Relaxed crystal structures

CuHg2AlSe4 (I-4), relaxed in HSE06+D3:
{"group": "I-4", "cell": {"a": 5.817, "c": 11.459}, "sites": [["Cu", "2a", 0, 0, 0], ["Hg", "2b", 0, 0, 0.5], ["Hg", "2c", 0, 0.5, 0.25], ["Al", "2d", 0, 0.5, 0.75], ["Se", "8g", 0.2134, 0.2523, 0.8748]]}
